Relaxed structures from a DFT study of interstitial C near the interface of SiO2 on the polar faces of 4H-SiC

They can include metastable forms and reference structures, such as a clean host or a free molecule. Learned potentials proposed many of the starting structures, and made any amorphous part.

A periodic cell (C92H8O63Si120, charge +3, net moment 1 μB), relaxed in r2SCAN:
283
Lattice="11.0972 0 0 -0.4268 11.089 0 -0.8096 0.6209 25.9901" pbc="T T T"
C 4.053 4.644 0.479
C 4.925 1.641 0.621
C 3.174 7.632 0.601
C 10.847 0.11 0.73
C 7.961 1.042 0.697
C 1.881 2.389 0.727
C 7.027 3.894 0.743
C 0.952 5.286 0.682
C 6.17 6.864 0.675
C 8.288 9.025 0.672
C 2.318 10.568 0.728
C 10.007 3.043 0.757
C 9.2 6.047 0.761
C 0.192 8.293 0.777
C 5.303 9.82 0.757
Si 2.76 5.876 1.149
Si 3.621 2.912 1.194
Si 7.035 10.323 1.225
Si 1.449 0.664 1.336
Si 6.588 2.181 1.304
Si 5.733 5.138 1.268
Si 7.851 7.346 1.337
Si 4.881 8.092 1.303
Si 1.904 8.833 1.313
Si 4.03 11.052 1.324
Si 0.588 3.567 1.364
Si 8.732 4.304 1.363
Si -0.219 6.62 1.432
Si 9.982 9.51 1.353
Si 9.629 1.359 1.468
C 3.616 2.917 3.125
C 2.745 5.853 3.105
C 1.455 0.672 3.221
C 6.6 2.165 3.196
C 0.615 3.612 3.242
C 8.736 4.363 3.237
C 5.727 5.117 3.175
C 7.882 7.319 3.216
C 4.882 8.073 3.195
C 1.903 8.812 3.209
C 10.003 9.523 3.241
C 7.046 10.306 3.152
C 4.036 11.045 3.223
C 9.6 1.388 3.309
C -0.222 6.576 3.271
Si 6.202 0.442 3.783
Si 3.158 1.209 3.775
Si 5.308 3.393 3.81
Si 2.334 4.137 3.797
Si 7.437 5.595 3.838
Si 4.448 6.344 3.806
Si 1.5 7.083 3.837
Si 6.593 8.575 3.814
Si 3.605 9.3 3.822
Si 0.205 1.898 3.902
Si 8.303 2.639 3.863
Si 10.443 4.845 3.874
Si 9.581 7.814 3.88
Si 0.618 10.034 3.856
Si 8.728 10.753 3.88
C 6.222 0.44 5.681
C 3.142 1.222 5.681
C 8.308 2.641 5.749
C 5.312 3.385 5.723
C 2.335 4.143 5.716
C 7.443 5.597 5.734
C 4.45 6.351 5.718
C 1.493 7.085 5.737
C 6.592 8.565 5.724
C 3.61 9.322 5.747
C 0.198 1.896 5.786
C 10.447 4.852 5.756
C 9.585 7.808 5.764
C 0.618 10.034 5.761
C 8.72 10.753 5.772
Si 4.048 11.1 6.048
Si 6.605 2.163 6.346
Si 1.471 0.665 6.387
Si 9.576 1.396 6.381
Si 3.605 2.927 6.355
Si 0.637 3.629 6.377
Si 8.735 4.367 6.363
Si 5.732 5.116 6.351
Si 2.757 5.854 6.376
Si -0.217 6.577 6.367
Si 7.868 7.323 6.361
Si 4.894 8.067 6.361
Si 1.895 8.806 6.377
Si 10.007 9.53 6.395
Si 7.016 10.267 6.383
C 4.57 0.415 7.888
C 6.628 2.152 8.245
C 8.745 4.357 8.243
C 5.729 5.092 8.24
C -0.221 6.558 8.245
C 7.864 7.323 8.242
C 1.487 0.656 8.296
C 9.567 1.384 8.258
C 3.587 2.94 8.272
C 0.644 3.613 8.26
C 2.744 5.846 8.279
C 4.89 7.994 8.268
C 1.868 8.743 8.279
C 10.009 9.528 8.285
C 6.996 10.267 8.296
C 3.921 10.521 8.652
Si 9.163 6.103 8.845
Si 7.877 0.908 8.948
Si 10.039 3.099 8.867
Si 7.028 3.882 8.852
Si 4.022 4.65 8.937
Si 1.045 5.331 8.93
Si 6.185 6.779 8.909
Si 0.156 8.257 8.925
Si 8.311 9.03 8.924
Si -0.688 11.264 8.928
Si 4.948 1.924 8.994
Si 1.902 2.4 8.954
Si 3.175 7.538 8.95
Si 5.465 9.553 9.077
Si 2.087 10.399 9.059
C 10.048 3.085 10.726
C 6.983 3.837 10.699
C 9.158 6.109 10.69
C 7.874 0.91 10.849
C 4.034 4.604 10.838
C 1.047 5.333 10.836
C 6.166 6.813 10.804
C 3.19 7.56 10.85
C 0.185 8.279 10.81
C 8.297 9.034 10.816
C -0.676 11.267 10.816
C 4.879 1.647 10.861
C 1.904 2.4 10.85
C 5.336 9.744 10.911
C 2.287 10.504 10.881
Si 8.733 4.346 11.136
Si 5.77 5.078 11.427
Si -0.266 6.544 11.436
Si 7.883 7.285 11.428
Si 10.012 9.533 11.436
Si 1.442 0.685 11.471
Si 9.584 1.423 11.494
Si 6.617 2.158 11.493
Si 3.587 2.902 11.541
Si 0.595 3.617 11.492
Si 2.755 5.83 11.496
Si 4.898 8.016 11.538
Si 1.878 8.759 11.488
Si 7.049 10.271 11.51
Si 4.019 10.984 11.515
C 8.733 4.326 12.856
C 1.467 0.672 13.306
C 5.811 5.067 13.297
C -0.292 6.522 13.329
C 7.897 7.26 13.315
C 1.868 8.778 13.342
C 10.014 9.55 13.296
C 6.614 2.165 13.407
C 0.559 3.617 13.434
C 2.778 5.847 13.391
C 7.025 10.27 13.375
C 4.016 10.971 13.416
C 9.581 1.444 13.462
C 3.58 2.91 13.483
C 4.917 8.036 13.453
Si 7.631 5.426 13.838
Si 8.351 2.87 13.924
Si 10.188 4.782 13.891
Si 9.592 7.806 13.892
Si 0.61 10.037 13.936
Si 6.165 0.418 14.007
Si 3.158 1.139 14
Si 0.22 1.871 14.043
Si 5.344 3.402 14.003
Si 4.55 6.279 13.975
Si 1.411 7.053 13.95
Si 6.664 8.513 14.017
Si 8.732 10.77 13.983
Si 2.238 4.185 14.084
Si 3.55 9.2 14.081
C 8.711 4.397 15.183
H 1.244 7.122 15.394
O 9.539 7.943 15.516
O 6.03 0.424 15.61
O 2.96 1.016 15.622
O 5.509 3.609 15.625
O 4.795 6.141 15.591
O 6.995 8.555 15.638
O 0.664 10.214 15.572
O 8.741 10.514 15.605
O 0.437 1.665 15.691
O 1.981 4.47 15.688
O 3.318 8.93 15.684
Si 8.492 9.005 16.187
Si 1.533 0.545 16.27
H 8.69 4.438 16.269
Si 5.181 4.891 16.572
Si 2.387 5.116 17.138
O 2.438 6.733 17.116
Si 6.22 0.735 17.18
H 10.427 1.785 17.169
Si 3.075 8.229 17.156
O 7.454 1.769 17.306
O 3.865 4.541 17.436
O 6.271 5.263 17.691
O 8.761 8.962 17.747
O 4.889 1.444 17.782
O 4.544 8.16 17.804
O 6.084 10.386 17.879
O 1.233 11.507 17.861
O 10.009 1.514 17.996
O 2.084 9.099 18.089
Si 8.594 2.151 18.394
O 1.482 4.556 18.352
O 8.717 3.773 18.51
O 8.949 6.478 18.706
Si 5.578 9.051 18.659
Si 8.388 7.977 18.975
Si 1.47 10.316 18.969
O 6.777 8.052 19.07
Si 4.555 2.203 19.183
O 2.99 2.583 19.302
Si 5.885 5.028 19.296
O 5.486 3.473 19.451
Si 8.704 5.071 19.485
O 0.042 10.013 19.645
Si 1.875 3.677 19.674
O 8.119 1.46 19.782
H 4.835 5.926 19.763
O 4.84 9.541 19.994
O 0.528 2.968 20.23
O 7.239 5.22 20.162
O 2.487 10.649 20.205
O 4.957 1.148 20.332
O 9.041 8.574 20.315
O 9.813 4.866 20.637
Si 4.043 10.746 20.688
Si 10.076 9.704 20.817
O 2.425 4.641 20.891
Si 8.65 1.173 21.273
Si -0.527 3.596 21.298
O 9.238 10.998 21.312
O 9.495 2.484 21.738
O 1.052 6.714 21.741
O -0.226 9.063 22.084
O 7.345 0.925 22.226
Si 1.632 5.254 22.163
O 4.506 10.638 22.244
O 0.384 4.239 22.512
Si 0.198 7.664 22.726
Si 5.613 11.508 23.054
O 9.959 6.82 23.175
O 2.507 5.525 23.51
O 5.222 1.555 23.84
O 1.135 7.926 24.039
O 8.813 4.471 24.087
O 4.115 3.709 24.208
O 2.606 1.603 24.347
O 9.772 2.038 24.301
O 5.086 5.99 24.295
O 3.946 8.189 24.253
O 6.707 8.224 24.265
O 2.404 10.127 24.317
O 8.714 10.369 24.308
O 6.151 10.638 24.309
O 0 11.23 24.311
Si 9.582 5.88 24.406
Si 3.676 5.185 24.566
Si 4.068 2.209 24.713
Si 2.445 8.567 24.724
Si 5.33 7.514 24.782
Si 7.322 9.666 24.797
Si 9.632 11.623 24.844
Si 1.501 11.326 24.862
Si 8.792 3.118 25.01
O 7.442 2.137 25.302
O -0.119 5.722 25.281
O 8.579 6.78 25.352
H 0.983 3.028 25.621
H 6.251 4.511 25.638
H -0.64 8.861 25.672
H 4.457 10.45 25.653

A periodic cell (C92H8O63Si120, charge +4), relaxed in r2SCAN:
283
Lattice="11.0972 0 0 -0.4268 11.089 0 -0.8096 0.6209 25.9901" pbc="T T T"
C 4.045 4.604 0.471
C 4.918 1.607 0.613
C 3.163 7.594 0.584
C 10.843 0.078 0.726
C 7.957 1.008 0.688
C 1.875 2.354 0.723
C 9.999 3.01 0.748
C 7.019 3.848 0.734
C 0.939 5.251 0.66
C 9.187 6.011 0.748
C 6.161 6.825 0.658
C 8.273 8.995 0.667
C 5.294 9.785 0.741
C 2.308 10.532 0.713
C 0.172 8.258 0.754
Si 2.746 5.838 1.128
Si 3.614 2.874 1.196
Si 5.726 5.098 1.248
Si 7.017 10.294 1.226
Si 1.447 0.63 1.336
Si 6.572 2.141 1.311
Si 7.834 7.315 1.325
Si 4.87 8.056 1.281
Si 1.885 8.796 1.287
Si 9.966 9.48 1.344
Si 4.019 11.018 1.312
Si 0.579 3.536 1.355
Si 8.72 4.269 1.356
Si -0.237 6.587 1.417
Si 9.623 1.33 1.465
C 3.612 2.865 3.134
C 2.725 5.804 3.082
C 1.457 0.638 3.225
C 6.589 2.115 3.206
C 0.606 3.578 3.233
C 8.724 4.326 3.232
C 5.724 5.071 3.151
C 7.869 7.287 3.206
C 4.868 8.03 3.171
C 1.876 8.769 3.178
C 9.987 9.492 3.231
C 7.026 10.281 3.161
C 4.025 11.002 3.201
C 9.593 1.357 3.306
C -0.239 6.54 3.256
Si 6.162 0.399 3.82
Si 3.17 1.149 3.807
Si 5.301 3.354 3.809
Si 2.33 4.087 3.79
Si 7.425 5.564 3.827
Si 4.433 6.287 3.752
Si 1.484 7.042 3.815
Si 6.577 8.548 3.798
Si 3.575 9.265 3.776
Si 0.603 10 3.844
Si 0.202 1.865 3.891
Si 8.29 2.603 3.865
Si 10.431 4.811 3.866
Si 9.566 7.785 3.87
Si 8.714 10.726 3.874
C 6.154 0.394 5.741
C 3.173 1.136 5.729
C 5.312 3.349 5.722
C 2.341 4.075 5.714
C 10.436 4.82 5.749
C 7.431 5.578 5.727
C 4.427 6.265 5.65
C 1.473 7.031 5.718
C 6.557 8.545 5.72
C 3.558 9.244 5.659
C 0.603 10.002 5.748
C 0.202 1.869 5.77
C 8.292 2.61 5.754
C 9.567 7.787 5.755
C 8.709 10.736 5.766
Si 4.821 7.985 6.186
Si 4.008 10.956 6.224
Si 5.724 5.08 6.332
Si 2.741 5.793 6.344
Si 7.847 7.313 6.349
Si 1.866 8.754 6.347
Si 1.472 0.636 6.379
Si 9.586 1.384 6.367
Si 6.585 2.123 6.359
Si 3.623 2.848 6.364
Si 0.637 3.599 6.365
Si 8.722 4.345 6.358
Si -0.237 6.549 6.357
Si 9.995 9.512 6.388
Si 7.004 10.269 6.383
C 4.736 7.976 8.095
C 3.991 10.578 8.13
C 9.65 1.435 8.245
C 0.671 3.614 8.25
C 8.736 4.371 8.24
C 5.715 5.126 8.226
C -0.235 6.564 8.238
C 7.832 7.371 8.232
C 1.503 0.651 8.278
C 6.629 2.15 8.258
C 3.654 2.801 8.283
C 2.74 5.775 8.253
C 1.84 8.744 8.255
C 10.007 9.54 8.28
C 7.139 10.396 8.295
C 4.639 9.34 8.355
Si 7.008 3.9 8.846
Si 9.143 6.127 8.834
Si 7.996 1.021 8.931
Si 1.928 2.38 8.943
Si 10.071 3.137 8.862
Si 4.044 4.583 8.929
Si 1.032 5.325 8.918
Si 6.146 6.849 8.881
Si 3.056 7.485 8.912
Si 0.151 8.277 8.907
Si 8.316 9.07 8.939
Si 2.234 10.441 8.937
Si -0.647 11.268 8.922
Si 4.996 1.73 9.052
Si 5.643 10.382 9.325
C 10.066 3.126 10.723
C 6.991 3.885 10.696
C 9.16 6.152 10.681
C 1.923 2.43 10.84
C 4.043 4.632 10.827
C 1.058 5.366 10.822
C 6.159 6.882 10.773
C 3.205 7.593 10.8
C 0.199 8.316 10.796
C 8.305 9.083 10.832
C 2.357 10.545 10.805
C -0.65 11.298 10.811
C 7.905 0.966 10.852
C 4.9 1.696 10.932
C 5.361 9.89 11.029
Si 8.739 4.39 11.13
Si 1.485 0.705 11.442
Si 5.771 5.131 11.411
Si -0.256 6.584 11.424
Si 7.885 7.333 11.419
Si 1.902 8.816 11.443
Si 10.033 9.57 11.438
Si 9.621 1.464 11.502
Si 6.639 2.216 11.518
Si 0.615 3.65 11.487
Si 2.769 5.867 11.478
Si 4.907 8.094 11.496
Si 3.597 2.946 11.553
Si 7.106 10.339 11.587
Si 4.01 11.064 11.595
C 8.754 4.359 12.851
C 1.497 0.708 13.289
C 5.829 5.115 13.281
C -0.276 6.561 13.316
C 7.91 7.298 13.305
C 1.894 8.824 13.305
C 10.037 9.588 13.298
C 6.637 2.21 13.427
C 0.58 3.656 13.424
C 2.796 5.892 13.371
C 4.933 8.09 13.425
C 7.062 10.323 13.427
C 9.605 1.482 13.465
C 3.593 2.959 13.495
C 4.017 11.021 13.47
Si 7.647 5.468 13.836
Si 8.373 2.915 13.939
Si 10.206 4.826 13.888
Si 1.428 7.104 13.928
Si 9.608 7.845 13.891
Si 0.637 10.079 13.927
Si 6.179 0.467 14.041
Si 3.165 1.194 14.032
Si 0.245 1.909 14.037
Si 5.357 3.455 14.01
Si 4.563 6.331 13.963
Si 6.679 8.554 14.027
Si 8.769 10.812 14.02
Si 2.249 4.236 14.085
Si 3.559 9.243 14.087
C 8.731 4.449 15.182
H 1.267 7.184 15.372
O 9.55 7.966 15.513
O 6.039 0.461 15.635
O 2.954 1.083 15.649
O 5.531 3.671 15.624
O 4.807 6.193 15.577
O 7.012 8.584 15.642
O 0.695 10.25 15.559
O 8.784 10.539 15.634
O 0.44 1.695 15.68
O 1.969 4.527 15.678
O 3.319 8.949 15.677
Si 8.51 9.026 16.203
Si 1.532 0.581 16.282
H 8.71 4.493 16.269
Si 5.183 4.948 16.575
Si 2.379 5.156 17.139
O 2.428 6.771 17.112
Si 6.231 0.761 17.209
H 10.438 1.852 17.189
Si 3.075 8.262 17.16
O 7.461 1.799 17.316
O 3.86 4.583 17.416
O 6.264 5.314 17.702
O 4.894 1.459 17.801
O 4.548 8.19 17.794
O 8.771 8.969 17.76
O 1.637 0.443 17.87
O 6.104 10.406 17.886
O 10.016 1.545 18
O 2.087 9.138 18.084
O 1.477 4.583 18.346
Si 8.599 2.175 18.408
O 8.712 3.796 18.524
O 8.946 6.494 18.718
Si 5.579 9.075 18.662
Si 8.383 7.989 18.989
Si 1.46 10.339 18.977
O 6.771 8.07 19.076
Si 4.549 2.23 19.193
O 2.981 2.605 19.283
Si 5.877 5.061 19.307
O 5.474 3.505 19.446
Si 8.697 5.091 19.503
Si 1.867 3.695 19.666
O 0.036 10.017 19.651
O 8.124 1.466 19.786
H 4.825 5.957 19.776
O 4.825 9.574 19.982
O 0.517 2.989 20.218
O 7.231 5.244 20.175
O 2.474 10.679 20.21
O 9.027 8.589 20.33
O 4.941 1.182 20.353
O 9.803 4.881 20.656
Si 4.031 10.772 20.69
Si 10.072 9.712 20.827
O 2.423 4.648 20.886
Si 8.653 1.179 21.278
Si -0.532 3.606 21.299
O 9.246 11.009 21.326
O 9.493 2.494 21.743
O 1.041 6.71 21.734
O -0.234 9.059 22.091
O 7.347 0.923 22.23
Si 1.627 5.255 22.158
O 4.499 10.642 22.242
O 0.384 4.237 22.514
Si 0.18 7.652 22.719
Si 5.615 11.498 23.049
O 9.941 6.804 23.165
O 2.503 5.528 23.506
O 5.232 1.541 23.851
O 1.112 7.901 24.04
O 8.8 4.437 24.076
O 4.084 3.678 24.188
O 3.939 8.149 24.238
O 2.601 1.567 24.336
O 9.757 2 24.294
O 5.086 5.949 24.291
O 6.701 8.193 24.257
O 2.403 10.092 24.306
O 8.71 10.331 24.308
O 6.147 10.612 24.297
O -0.006 11.197 24.299
Si 9.566 5.851 24.386
Si 3.667 5.156 24.553
Si 4.058 2.182 24.702
Si 2.436 8.531 24.705
Si 5.324 7.478 24.763
Si 7.312 9.637 24.786
Si 1.496 11.29 24.845
Si 9.628 11.587 24.834
Si 8.785 3.086 24.998
O 7.434 2.098 25.304
O -0.137 5.69 25.267
O 8.559 6.739 25.341
H 0.983 2.991 25.617
H 6.247 4.447 25.629
H -0.671 8.822 25.65
H 4.459 10.417 25.637

A periodic cell (C92H8O63Si120, charge +4), relaxed in r2SCAN:
283
Lattice="11.0972 0 0 -0.4268 11.089 0 -0.8096 0.6209 25.9901" pbc="T T T"
C 4.054 4.644 0.475
C 4.924 1.641 0.617
C 3.174 7.634 0.596
C 10.846 0.111 0.726
C 7.963 1.044 0.686
C 1.88 2.391 0.723
C 7.026 3.895 0.739
C 0.953 5.287 0.673
C 6.169 6.865 0.67
C 8.287 9.026 0.669
C 2.316 10.57 0.723
C 10.005 3.045 0.752
C 9.201 6.05 0.755
C 0.192 8.295 0.773
C 5.301 9.821 0.752
Si 2.757 5.879 1.144
Si 3.619 2.916 1.191
Si 7.03 10.326 1.219
Si 1.446 0.666 1.332
Si 6.581 2.185 1.302
Si 5.729 5.142 1.264
Si 7.846 7.349 1.333
Si 4.877 8.094 1.299
Si 1.903 8.836 1.309
Si 4.026 11.054 1.321
Si 0.585 3.571 1.361
Si 8.729 4.309 1.36
Si -0.223 6.623 1.428
Si 9.978 9.513 1.351
Si 9.628 1.363 1.466
C 3.615 2.918 3.123
C 2.744 5.853 3.102
C 7.045 10.307 3.148
C 1.454 0.674 3.218
C 6.601 2.165 3.192
C 0.614 3.613 3.24
C 8.735 4.364 3.235
C 5.727 5.117 3.172
C 7.882 7.319 3.213
C 4.881 8.073 3.191
C 1.903 8.813 3.206
C 10.003 9.524 3.239
C 4.035 11.046 3.221
C 9.599 1.389 3.307
C -0.221 6.576 3.268
Si 6.2 0.442 3.78
Si 3.157 1.21 3.773
Si 5.306 3.395 3.807
Si 2.333 4.139 3.794
Si 7.435 5.597 3.836
Si 4.446 6.346 3.803
Si 1.499 7.085 3.835
Si 6.591 8.577 3.811
Si 3.603 9.301 3.82
Si 0.204 1.9 3.9
Si 8.302 2.641 3.861
Si 10.441 4.847 3.872
Si 9.579 7.816 3.878
Si 0.617 10.036 3.854
Si 8.726 10.755 3.878
C 6.222 0.441 5.68
C 3.141 1.223 5.679
C 8.307 2.642 5.748
C 5.311 3.386 5.721
C 2.334 4.144 5.715
C 7.442 5.598 5.733
C 4.449 6.352 5.716
C 1.493 7.087 5.735
C 6.591 8.565 5.721
C 3.61 9.322 5.744
C 0.198 1.897 5.786
C 10.446 4.854 5.754
C 9.585 7.808 5.762
C 0.618 10.035 5.76
C 8.72 10.754 5.772
Si 4.047 11.1 6.044
Si 6.604 2.163 6.344
Si 5.731 5.116 6.348
Si 1.471 0.666 6.385
Si 9.576 1.397 6.379
Si 3.604 2.927 6.352
Si 0.636 3.63 6.375
Si 8.734 4.368 6.361
Si 2.757 5.855 6.373
Si -0.217 6.578 6.365
Si 7.867 7.324 6.358
Si 4.894 8.068 6.358
Si 1.895 8.807 6.375
Si 10.008 9.531 6.393
Si 7.016 10.268 6.381
C 4.569 0.416 7.884
C 6.627 2.152 8.245
C 8.743 4.358 8.243
C 5.728 5.092 8.238
C -0.221 6.559 8.245
C 7.864 7.324 8.241
C 1.487 0.657 8.296
C 9.566 1.385 8.26
C 3.585 2.941 8.271
C 0.642 3.615 8.261
C 2.744 5.847 8.278
C 4.89 7.995 8.267
C 1.869 8.744 8.279
C 10.01 9.529 8.284
C 6.997 10.267 8.295
C 3.922 10.524 8.652
Si 7.026 3.882 8.849
Si 9.163 6.105 8.842
Si 7.876 0.907 8.947
Si 10.037 3.101 8.867
Si 4.022 4.65 8.935
Si 1.046 5.332 8.929
Si 6.185 6.78 8.906
Si 3.176 7.539 8.949
Si 0.157 8.258 8.923
Si 8.312 9.03 8.922
Si -0.687 11.265 8.927
Si 4.947 1.923 8.992
Si 1.902 2.4 8.953
Si 5.465 9.554 9.075
Si 2.088 10.4 9.057
C 10.048 3.084 10.732
C 6.982 3.837 10.698
C 9.158 6.109 10.69
C 4.034 4.605 10.837
C 1.048 5.334 10.837
C 6.166 6.812 10.802
C 3.19 7.56 10.85
C 0.186 8.279 10.81
C 8.297 9.034 10.816
C -0.676 11.268 10.816
C 7.874 0.909 10.85
C 4.878 1.647 10.861
C 1.903 2.401 10.851
C 5.336 9.744 10.911
C 2.287 10.504 10.882
Si 8.725 4.353 11.134
Si 5.767 5.08 11.426
Si -0.267 6.545 11.438
Si 7.88 7.287 11.426
Si 10.011 9.533 11.438
Si 1.442 0.686 11.473
Si 9.581 1.422 11.499
Si 6.615 2.158 11.494
Si 3.587 2.903 11.543
Si 0.595 3.619 11.496
Si 2.754 5.832 11.498
Si 4.898 8.018 11.539
Si 1.878 8.76 11.489
Si 7.047 10.271 11.511
Si 4.018 10.984 11.516
C 8.745 4.313 12.856
C 1.47 0.67 13.307
C 5.819 5.061 13.295
C -0.288 6.518 13.331
C 7.903 7.252 13.314
C 1.871 8.776 13.343
C 10.017 9.546 13.297
C 6.617 2.161 13.409
C 0.564 3.614 13.435
C 2.783 5.845 13.392
C 7.028 10.266 13.376
C 4.018 10.968 13.417
C 9.585 1.439 13.464
C 3.584 2.908 13.485
C 4.922 8.032 13.452
Si 7.631 5.426 13.846
Si 8.35 2.867 13.934
Si 10.19 4.783 13.9
Si 9.593 7.806 13.9
Si 0.61 10.038 13.944
Si 6.164 0.416 14.016
Si 3.159 1.138 14.008
Si 5.345 3.401 14.012
Si 4.551 6.279 13.982
Si 1.412 7.054 13.959
Si 6.665 8.513 14.025
Si 8.732 10.768 13.992
Si 0.222 1.87 14.053
Si 2.238 4.187 14.095
Si 3.55 9.2 14.091
C 8.707 4.4 15.184
H 1.243 7.122 15.403
O 9.539 7.94 15.52
O 6.031 0.419 15.614
O 2.962 1.012 15.626
O 5.517 3.611 15.628
O 4.804 6.138 15.592
O 6.998 8.55 15.639
O 0.664 10.215 15.576
O 8.742 10.509 15.61
O 0.443 1.667 15.694
O 1.974 4.473 15.691
O 3.318 8.924 15.686
Si 8.493 9.001 16.199
Si 1.536 0.544 16.282
H 8.681 4.443 16.27
Si 5.183 4.89 16.582
Si 2.384 5.115 17.148
O 2.439 6.731 17.115
Si 6.224 0.73 17.19
H 10.444 1.811 17.199
Si 3.076 8.227 17.166
O 7.459 1.765 17.302
O 3.863 4.536 17.431
O 6.271 5.264 17.698
O 4.892 1.439 17.786
O 4.548 8.157 17.804
O 8.763 8.959 17.755
O 6.09 10.379 17.88
O 1.235 11.507 17.869
O 10.009 1.508 18.004
O 2.084 9.1 18.09
Si 8.594 2.15 18.397
O 1.48 4.552 18.356
O 8.72 3.773 18.502
O 8.951 6.475 18.705
Si 5.581 9.046 18.665
Si 8.389 7.971 18.984
Si 1.469 10.313 18.978
O 6.778 8.046 19.075
Si 4.557 2.2 19.188
O 2.993 2.581 19.301
Si 5.89 5.024 19.306
O 5.49 3.469 19.45
Si 8.71 5.067 19.484
O 0.038 10.01 19.644
Si 1.877 3.671 19.679
O 8.113 1.463 19.783
H 4.839 5.922 19.774
O 4.838 9.539 19.995
O 0.532 2.959 20.235
O 7.247 5.213 20.166
O 2.484 10.645 20.212
O 4.957 1.144 20.337
O 9.041 8.569 20.323
O 9.822 4.861 20.631
Si 4.041 10.742 20.692
Si 10.074 9.705 20.818
O 2.426 4.638 20.893
Si 8.648 1.173 21.272
Si -0.525 3.591 21.299
O 9.235 10.998 21.31
O 9.493 2.484 21.74
O 1.053 6.715 21.738
O -0.223 9.069 22.085
O 7.345 0.924 22.229
Si 1.629 5.254 22.161
O 4.506 10.632 22.248
O 0.382 4.239 22.514
Si 0.198 7.667 22.72
Si 5.613 11.505 23.052
O 9.958 6.825 23.169
O 2.505 5.527 23.51
O 5.221 1.551 23.841
O 1.132 7.927 24.038
O 8.809 4.474 24.084
O 4.12 3.71 24.206
O 3.947 8.19 24.249
O 2.602 1.608 24.345
O 9.765 2.036 24.299
O 5.088 5.989 24.293
O 6.71 8.223 24.263
O 2.406 10.13 24.315
O 8.716 10.365 24.306
O 6.151 10.639 24.312
O -0.001 11.231 24.306
Si 9.579 5.885 24.397
Si 3.677 5.186 24.558
Si 4.066 2.21 24.705
Si 2.444 8.569 24.715
Si 5.33 7.515 24.773
Si 7.323 9.665 24.79
Si 9.631 11.621 24.836
Si 1.501 11.328 24.853
Si 8.791 3.122 25.001
O 7.437 2.139 25.301
O -0.122 5.726 25.277
O 8.578 6.782 25.348
H 0.981 3.031 25.617
H 6.249 4.512 25.634
H 4.455 10.451 25.648
H -0.641 8.862 25.667
